Relaxed crystal structures

CeMn4Al8 (I4/mmm), relaxed in r2SCAN:
{"group": "I4/mmm", "cell": {"a": 8.974, "c": 5.103}, "sites": [["Ce", "2a", 0, 0, 0], ["Mn", "8f", 0.25, 0.25, 0.25], ["Al", "8i", 0.3446, 0, 0], ["Al", "8j", 0.2768, 0.5, 0]]}
